Relaxed structures: P4/mmm Sr2Nb5O9(001) on Fm-3m Au(100)

5 cells of Sr2Nb5O9(001) on 10 of Au(100), with [2-10] along [01-2]; the film is strained by −0.7% and −0.7% in the plane and +0.5% along its normal. The learned potential PET-MAD placed the film on the substrate, for up to three pairs of terminations. DFT then relaxed up to 6 Å on each side of the interface, with the rest of the substrate held and the rest of the film rigid, and the same atoms of each slab alone.

The interface (60 Au, 25 Nb, 45 O and 10 Sr atoms), relaxed in r2SCAN+rVV10:
140
Lattice="2.9074 8.722 0 -8.722 2.9074 0 0 0 38.4" pbc="T T F"
Au -1.451 1.448 7.529
Au -7.266 4.355 7.529
Au -4.358 4.355 7.529
Au -1.451 4.355 7.529
Au -7.266 7.262 7.529
Au -4.358 7.262 7.529
Au -1.451 7.262 7.529
Au 1.456 7.262 7.529
Au -4.358 10.17 7.529
Au -1.451 10.17 7.529
Au -5.814 2.9 9.566
Au -2.906 2.9 9.566
Au 0.001 2.9 9.566
Au -5.814 5.807 9.566
Au -2.906 5.807 9.566
Au 0.001 5.807 9.566
Au -5.814 8.715 9.566
Au -2.906 8.715 9.566
Au 0.001 8.715 9.566
Au -5.814 11.622 9.566
Au -4.354 1.457 11.633
Au -1.447 1.457 11.633
Au -7.262 4.364 11.633
Au -4.354 4.364 11.633
Au -1.447 4.364 11.633
Au -7.262 7.271 11.633
Au -4.354 7.271 11.633
Au -1.447 7.271 11.633
Au 1.46 7.271 11.633
Au -4.354 10.179 11.633
Au -8.714 2.915 13.704
Au -5.811 2.928 13.692
Au -2.885 2.918 13.696
Au 0.024 2.916 13.713
Au -5.811 5.835 13.714
Au -2.901 5.815 13.701
Au 0.015 5.806 13.71
Au -5.817 8.722 13.712
Au -2.909 8.723 13.694
Au 0.017 8.718 13.696
Au -4.352 1.475 15.722
Au -1.415 1.459 15.781
Au -7.258 4.368 15.813
Au -4.354 4.387 15.783
Au -1.441 4.37 15.799
Au -7.257 7.267 15.849
Au -4.35 7.262 15.806
Au -1.455 7.251 15.757
Au 1.479 7.266 15.796
Au -4.357 10.199 15.768
Au -2.917 2.921 17.816
Au -2.86 8.742 17.81
Au 0.005 8.738 17.78
Au -5.797 2.885 17.877
Au -0.015 2.917 17.914
Au -5.805 5.786 17.909
Au -0.004 5.838 17.88
Au -5.764 8.738 17.866
Au -8.701 2.922 17.965
Au -2.89 5.823 17.975
Sr 1.498 4.544 20.548
Sr -3.423 7.973 20.729
Sr 0.955 8.465 20.723
Sr -6.665 3.694 20.768
Sr -2.363 3.831 20.763
O -3.711 1.63 20.859
O -0.054 2.474 20.906
O -5.126 6 20.892
O -0.329 6.251 20.918
O -5.648 9.413 20.913
O -2.765 5.99 22.541
O -3.345 10.098 22.472
Nb -4.245 1.64 22.625
O -8.613 3.1 22.587
O -4.529 3.698 22.586
Nb -4.815 5.722 22.729
Nb -0.744 6.303 22.738
Nb -5.415 9.785 22.731
Nb -0.175 2.238 22.778
O -1.058 8.328 22.761
O -2.145 1.973 22.941
O -0.465 4.272 22.944
O -6.828 5.384 22.94
O -5.027 7.764 23.03
O 1.312 6.638 23.077
O -4.288 1.689 24.66
O -0.083 2.146 24.749
O -4.668 5.62 24.711
O -0.864 6.34 24.728
Sr -7.132 7.457 24.699
Sr 0.995 8.651 24.738
O -5.2 9.938 24.71
Sr -6.526 3.405 24.793
Sr -2.482 3.975 24.762
Sr -3.041 8.069 24.773
O -2.16 1.95 26.637
O -8.555 3.112 26.637
O -4.484 3.694 26.637
O -0.414 4.275 26.637
O -6.812 5.439 26.637
O -2.742 6.021 26.637
O 1.328 6.602 26.637
O -5.066 7.764 26.637
O -0.995 8.346 26.637
O -3.323 10.091 26.637
Nb -4.193 1.66 26.779
Nb -0.123 2.241 26.779
Nb -4.775 5.73 26.779
Nb -0.705 6.311 26.779
Nb -5.356 9.8 26.779
O -6.519 3.403 28.696
O -2.448 3.984 28.696
O -7.1 7.473 28.696
O -3.03 8.055 28.696
O 1.04 8.636 28.696
Nb -2.158 1.95 28.831
Nb -8.552 3.106 28.831
Nb -4.482 3.688 28.831
Nb -0.412 4.269 28.831
Nb -6.81 5.438 28.831
Nb -2.74 6.02 28.831
Nb 1.331 6.601 28.831
Nb -5.064 7.758 28.831
Nb -0.993 8.339 28.831
Nb -3.321 10.09 28.831
Nb -4.191 1.666 30.778
Nb -0.121 2.248 30.778
Nb -4.773 5.737 30.778
Nb -0.703 6.318 30.778
Nb -5.354 9.807 30.778
O -2.16 1.952 30.894
O -8.557 3.116 30.899
O -4.487 3.697 30.899
O -0.416 4.279 30.899
O -6.812 5.441 30.894
O -2.741 6.022 30.894
O 1.329 6.604 30.894
O -5.068 7.768 30.899
O -0.998 8.349 30.899
O -3.323 10.093 30.894

The strained slab of P4/mmm Sr2Nb5O9(001) alone (25 Nb, 45 O and 10 Sr atoms), relaxed in r2SCAN+rVV10:
80
Lattice="2.9074 8.722 0 -8.722 2.9074 0 0 0 24" pbc="T T F"
O -1.029 6.306 6.939
O -4.451 1.703 6.991
O 0.154 2.065 6.984
O -4.819 5.562 6.998
O -5.186 10.102 6.989
Sr -6.464 3.384 7.23
Sr -2.52 4.165 7.219
Sr -7.04 7.247 7.222
Sr -2.881 8.146 7.214
Sr 1.31 8.666 7.204
O -2.125 1.986 8.727
O 1.368 6.556 8.681
O -0.382 4.274 8.783
O -5.019 7.772 8.763
O -0.885 8.365 8.849
Nb -4.132 1.67 8.914
Nb -0.098 2.248 8.927
Nb -0.645 6.321 8.852
Nb -5.307 9.784 8.911
O -4.431 3.701 9.018
O -6.782 5.457 9.032
Nb -4.733 5.743 8.957
O -2.729 6.048 8.994
O -8.561 3.111 9.081
O -3.286 10.063 9.085
O -0.617 6.304 10.823
O -4.068 1.631 10.87
O -0.188 2.312 10.872
O -4.765 5.8 10.895
O -5.431 9.701 10.861
Sr -6.495 3.402 11.088
Sr -2.433 3.994 11.132
Sr -3.003 8.06 11.118
Sr 1.064 8.634 11.138
Sr -7.084 7.468 11.151
O -2.143 1.951 12.82
O -8.537 3.113 12.82
O -4.467 3.695 12.82
O -0.397 4.276 12.82
O -6.795 5.44 12.82
O -2.725 6.021 12.82
O 1.346 6.603 12.82
O -5.049 7.765 12.82
O -0.978 8.346 12.82
O -3.306 10.092 12.82
Nb -4.176 1.66 12.962
Nb -0.106 2.242 12.962
Nb -4.758 5.73 12.962
Nb -0.687 6.312 12.962
Nb -5.339 9.801 12.962
O -6.502 3.403 14.879
O -2.431 3.985 14.879
O -7.083 7.474 14.879
O -3.013 8.055 14.879
O 1.058 8.637 14.879
Nb -2.141 1.95 15.014
Nb -8.535 3.107 15.014
Nb -4.465 3.688 15.014
Nb -0.395 4.269 15.014
Nb -6.793 5.439 15.014
Nb -2.723 6.02 15.014
Nb 1.348 6.602 15.014
Nb -5.047 7.758 15.014
Nb -0.976 8.34 15.014
Nb -3.304 10.091 15.014
Nb -4.174 1.667 16.961
Nb -0.104 2.248 16.961
Nb -4.756 5.737 16.961
Nb -0.685 6.319 16.961
Nb -5.337 9.807 16.961
O -2.143 1.953 17.077
O -8.54 3.117 17.082
O -4.47 3.698 17.082
O -0.399 4.279 17.082
O -6.795 5.441 17.077
O -2.724 6.023 17.077
O 1.346 6.604 17.077
O -5.051 7.768 17.082
O -0.981 8.35 17.082
O -3.306 10.093 17.077

The interface (60 Au, 25 Nb, 45 O and 10 Sr atoms), relaxed in r2SCAN+rVV10:
140
Lattice="2.9074 8.722 0 -8.722 2.9074 0 0 0 38.4" pbc="T T F"
Au -1.451 1.448 7.651
Au -7.266 4.355 7.651
Au -4.358 4.355 7.651
Au -1.451 4.355 7.651
Au -7.266 7.262 7.651
Au -4.358 7.262 7.651
Au -1.451 7.262 7.651
Au 1.456 7.262 7.651
Au -4.358 10.17 7.651
Au -1.451 10.17 7.651
Au -5.814 2.9 9.688
Au -2.906 2.9 9.688
Au 0.001 2.9 9.688
Au -5.814 5.807 9.688
Au -2.906 5.807 9.688
Au 0.001 5.807 9.688
Au -5.814 8.715 9.688
Au -2.906 8.715 9.688
Au 0.001 8.715 9.688
Au -5.814 11.622 9.688
Au -4.354 1.457 11.756
Au -1.447 1.457 11.756
Au -7.262 4.364 11.756
Au -4.354 4.364 11.756
Au -1.447 4.364 11.756
Au -7.262 7.271 11.756
Au -4.354 7.271 11.756
Au -1.447 7.271 11.756
Au 1.46 7.271 11.756
Au -4.354 10.179 11.756
Au -8.71 2.907 13.823
Au -5.806 2.92 13.826
Au -2.894 2.92 13.823
Au 0.01 2.912 13.824
Au -5.809 5.822 13.834
Au -2.907 5.825 13.825
Au -0.003 5.818 13.822
Au -5.812 8.725 13.823
Au -2.905 8.738 13.822
Au 0.007 8.73 13.822
Au -1.429 1.44 15.894
Au -4.328 1.481 15.894
Au -7.253 4.342 15.91
Au -4.327 4.387 15.911
Au -1.451 4.374 15.911
Au 1.425 4.362 15.907
Au -4.371 7.312 15.909
Au -1.465 7.305 15.894
Au 1.435 7.261 15.893
Au -4.356 10.185 15.911
Au -5.817 5.837 17.917
Au 0.007 8.733 17.947
Au -5.748 2.904 17.965
Au -2.847 2.916 17.978
Au -0.014 2.862 17.971
Au -0.05 5.834 17.977
Au -2.889 5.894 17.971
Au -5.874 8.753 17.977
Au -2.897 8.787 17.976
Au -5.817 11.586 17.98
Nb -5.282 1.841 20.62
Nb -1.203 2.432 20.613
Nb -1.782 6.479 20.611
Nb 2.302 7.075 20.602
O -0.922 0.393 20.69
O -3.243 2.119 20.695
O 0.844 2.702 20.718
O -5.55 3.884 20.718
O -1.49 4.455 20.677
Nb -5.852 5.909 20.683
O -3.827 6.216 20.715
O 0.259 6.794 20.688
O -6.157 7.934 20.716
O -2.061 8.521 20.692
O -4.397 10.268 20.677
Nb -0.909 0.384 22.726
Nb -3.231 2.132 22.73
Nb 0.827 2.712 22.746
Nb -5.561 3.87 22.746
Nb -1.492 4.46 22.719
Nb -3.81 6.202 22.743
Nb 0.247 6.782 22.725
Nb -6.144 7.953 22.745
Nb -2.074 8.532 22.729
Nb -4.399 10.272 22.72
O -7.599 3.583 22.811
O -3.525 4.165 22.812
O 0.543 4.749 22.811
O -4.107 8.237 22.812
O -0.038 8.817 22.802
Nb -5.27 1.837 24.746
Nb -1.204 2.418 24.746
Nb -1.781 6.494 24.745
Nb 2.284 7.075 24.745
Nb -5.854 5.911 24.75
O -0.912 0.385 24.916
O -3.236 2.13 24.918
O 0.83 2.712 24.927
O -5.56 3.872 24.927
O -1.492 4.457 24.91
O -3.816 6.203 24.926
O 0.25 6.785 24.915
O -6.144 7.949 24.926
O -2.07 8.528 24.917
O -4.401 10.272 24.91
Sr -7.591 3.589 26.628
Sr -3.52 4.17 26.628
Sr 0.55 4.752 26.628
Sr -4.102 8.241 26.628
Sr -0.031 8.822 26.628
O -5.278 1.836 26.857
O -1.207 2.418 26.857
O -5.859 5.907 26.857
O -1.789 6.488 26.857
O 2.281 7.069 26.857
O -0.901 0.389 28.82
Nb -5.264 1.845 28.814
O -3.235 2.138 28.82
Nb -1.194 2.427 28.814
O 0.835 2.719 28.82
O -5.553 3.878 28.82
O -1.482 4.459 28.82
Nb -5.846 5.915 28.814
O -3.816 6.208 28.82
Nb -1.776 6.497 28.814
O 0.254 6.79 28.82
Nb 2.295 7.078 28.814
O -6.134 7.948 28.82
O -2.064 8.53 28.82
O -4.398 10.279 28.82
Sr -7.571 3.602 30.46
Sr -3.501 4.183 30.46
Sr 0.569 4.764 30.46
Sr -4.082 8.253 30.46
Sr -0.012 8.835 30.46
O -5.296 1.82 30.775
O -1.226 2.402 30.775
O -5.878 5.891 30.775
O -1.807 6.472 30.775
O 2.263 7.054 30.775

The strained slab of P4/mmm Sr2Nb5O9(001) alone (25 Nb, 45 O and 10 Sr atoms), relaxed in r2SCAN+rVV10:
80
Lattice="2.9074 8.722 0 -8.722 2.9074 0 0 0 24" pbc="T T F"
O -0.914 0.39 6.965
O -3.24 2.134 6.965
O 0.83 2.716 6.965
O -5.565 3.879 6.965
O -1.495 4.46 6.964
O -3.821 6.205 6.965
O 0.249 6.786 6.965
O -6.147 7.949 6.965
O -2.077 8.531 6.965
O -4.403 10.275 6.965
Nb -5.275 1.844 7.057
Nb -1.205 2.426 7.057
Nb -5.856 5.914 7.057
Nb -1.786 6.496 7.057
Nb 2.284 7.077 7.057
Nb -0.914 0.39 9.019
Nb -3.239 2.135 9.019
Nb 0.831 2.716 9.019
Nb -5.566 3.879 9.019
Nb -1.495 4.46 9.019
Nb -3.821 6.205 9.019
Nb 0.249 6.787 9.019
Nb -6.147 7.949 9.019
Nb -2.077 8.531 9.019
Nb -4.402 10.275 9.019
O -7.601 3.588 9.121
O -3.531 4.17 9.121
O 0.54 4.751 9.121
O -4.112 8.24 9.121
O -0.042 8.822 9.121
Nb -5.276 1.843 11.059
Nb -1.206 2.425 11.058
Nb -5.857 5.914 11.059
Nb -1.787 6.495 11.059
Nb 2.283 7.076 11.059
O -0.913 0.39 11.198
O -3.241 2.135 11.198
O 0.829 2.716 11.198
O -5.565 3.879 11.198
O -1.495 4.46 11.198
O -3.822 6.205 11.198
O 0.248 6.786 11.198
O -6.147 7.949 11.198
O -2.076 8.53 11.198
O -4.404 10.275 11.198
Sr -7.595 3.592 12.916
Sr -3.524 4.174 12.916
Sr 0.546 4.755 12.916
Sr -4.106 8.244 12.916
Sr -0.035 8.826 12.916
O -5.282 1.84 13.145
O -1.211 2.421 13.145
O -5.863 5.91 13.145
O -1.793 6.492 13.145
O 2.277 7.073 13.145
O -0.905 0.393 15.109
Nb -5.268 1.849 15.103
O -3.239 2.142 15.109
Nb -1.198 2.43 15.103
O 0.831 2.723 15.109
O -5.556 3.882 15.109
O -1.486 4.463 15.109
Nb -5.85 5.919 15.103
O -3.82 6.212 15.109
Nb -1.78 6.501 15.103
O 0.25 6.793 15.109
Nb 2.291 7.082 15.103
O -6.138 7.952 15.109
O -2.068 8.533 15.109
O -4.402 10.282 15.109
Sr -7.575 3.605 16.748
Sr -3.505 4.187 16.748
Sr 0.565 4.768 16.748
Sr -4.087 8.257 16.748
Sr -0.016 8.838 16.748
O -5.3 1.824 17.064
O -1.23 2.406 17.064
O -5.881 5.894 17.064
O -1.811 6.476 17.064
O 2.259 7.057 17.064
